Relaxed point defects in Hf7N8 (P-1)

Each is one defect in a periodic cell, named by the atoms that it adds and removes. Nearby atoms may have rearranged, and its site needn't be the most stable one. Unless it was free, the lattice is the bulk crystal's, which may come from another functional.

One interstitial H atom (HHf21N24), relaxed in r2SCAN with the lattice free:
46
Lattice="-2.7129 5.1399 6.0892 -11.8653 4.8244 12.1687 -4.4957 4.5122 18.2639" pbc="T T T"
Hf -1.801 1.158 2.274
Hf -2.72 2.318 7.629
N -3.676 4.309 7.916
Hf -4.545 3.668 9.872
N -5.372 5.646 10.3
N -8.26 4.17 11.113
Hf -9.004 6.226 11.336
Hf -6.349 4.812 12.155
N -7.263 6.854 12.558
Hf -3.718 3.422 12.976
N -4.465 5.477 13.224
N -10.018 5.428 13.312
H -10.461 5.129 14.195
Hf -8.048 6.001 14.491
N -9.055 7.994 14.81
N -11.861 6.764 15.572
N -6.348 6.77 15.593
N -9.017 5.338 16.372
Hf -9.97 7.319 16.67
Hf -7.163 5.927 17.446
N -13.668 7.917 17.845
N -8.168 7.916 17.86
N -10.896 6.534 18.637
N -5.387 6.545 18.648
Hf -11.874 8.461 19.042
Hf -9.077 7.127 19.83
N -10.058 9.12 20.105
N -12.7 7.703 20.902
N -7.196 7.691 20.911
N -10.02 6.434 21.7
Hf -10.901 8.481 22.055
Hf -8.117 6.978 22.772
N -14.599 8.982 23.265
N -9.1 8.987 23.266
Hf -15.366 11.039 23.507
N -11.807 7.598 23.943
Hf -7.279 9.617 24.278
Hf -12.716 9.652 24.329
Hf -10.061 8.244 25.158
N -10.824 10.3 25.404
N -13.703 8.827 26.193
Hf -14.524 10.799 26.63
N -15.373 10.161 28.592
Hf -16.347 12.151 28.854
Hf -15.473 12.072 31.997
Hf -17.279 13.299 34.22
